Relaxed point defects in Zr8CN2 (C2/m)

Each is one defect in a periodic cell, named by the atoms that it adds and removes. Nearby atoms may have rearranged, and its site needn't be the most stable one. Unless it was free, the lattice is the bulk crystal's, which may come from another functional.

One N vacancy (C6N11Zr48), relaxed in r2SCAN:
65
Lattice="0.1358 0 -9.9 -5.1958 -11.5525 -0.0094 -20.7833 -23.1049 -0.0375" pbc="T T T"
C -20.645 -23.105 -9.933
Zr -16.576 -23.105 -8.829
Zr -24.776 -33.042 -8.745
Zr -22.51 -30.81 -8.657
Zr -21.769 -26.951 -8.711
N -19.518 -26.95 -8.686
Zr -19.58 -24.72 -8.736
Zr -14.401 -20.878 -8.733
Zr -14.382 -17.632 -8.746
Zr -9.206 -13.779 -8.724
N -9.123 -11.552 -8.685
Zr -6.182 -7.706 -8.683
N -3.93 -7.707 -8.658
Zr -3.991 -5.472 -8.727
Zr -12.119 -15.4 -8.639
Zr -6.928 -11.552 -8.642
Zr -18.839 -23.105 -6.257
Zr -13.657 -19.243 -6.254
Zr -21.78 -29.19 -6.184
N -21.846 -26.953 -6.245
Zr -19.59 -26.968 -6.219
Zr -16.587 -20.86 -6.154
Zr -11.388 -17.02 -6.165
Zr -9.174 -11.552 -6.206
Zr -6.188 -9.939 -6.152
N -6.259 -7.704 -6.217
Zr -4.003 -7.69 -6.191
Zr -3.265 -3.862 -6.236
Zr -11.392 -13.797 -6.145
Zr -0.993 -1.614 -6.143
C -20.687 -23.105 -5.005
C -15.533 -19.268 -4.989
C -10.338 -15.39 -4.98
Zr -24.836 -33.034 -3.81
Zr -21.837 -26.957 -3.769
Zr -19.64 -24.728 -3.8
Zr -14.469 -20.887 -3.801
Zr -14.469 -17.648 -3.795
Zr -9.273 -13.77 -3.792
Zr -4.077 -5.457 -3.776
Zr -22.591 -30.783 -3.714
N -19.59 -26.963 -3.734
Zr -12.199 -15.426 -3.696
N -9.179 -11.552 -3.691
Zr -6.982 -11.552 -3.693
Zr -6.249 -7.7 -3.741
N -4.003 -7.695 -3.706
Zr -16.642 -23.105 -3.635
N -21.913 -26.951 -1.294
Zr -19.659 -26.956 -1.262
Zr -18.931 -23.105 -1.311
N -16.715 -23.105 -1.286
Zr -13.725 -19.263 -1.305
N -6.326 -7.707 -1.266
Zr -3.333 -3.842 -1.286
Zr -21.849 -29.184 -1.223
Zr -16.644 -20.856 -1.224
Zr -11.458 -17.026 -1.205
Zr -11.448 -13.802 -1.214
Zr -9.244 -11.552 -1.241
Zr -6.249 -9.935 -1.2
Zr -4.072 -7.701 -1.234
Zr -1.053 -1.618 -1.19
C -15.586 -19.25 -0.029
C -10.39 -15.407 -0.019
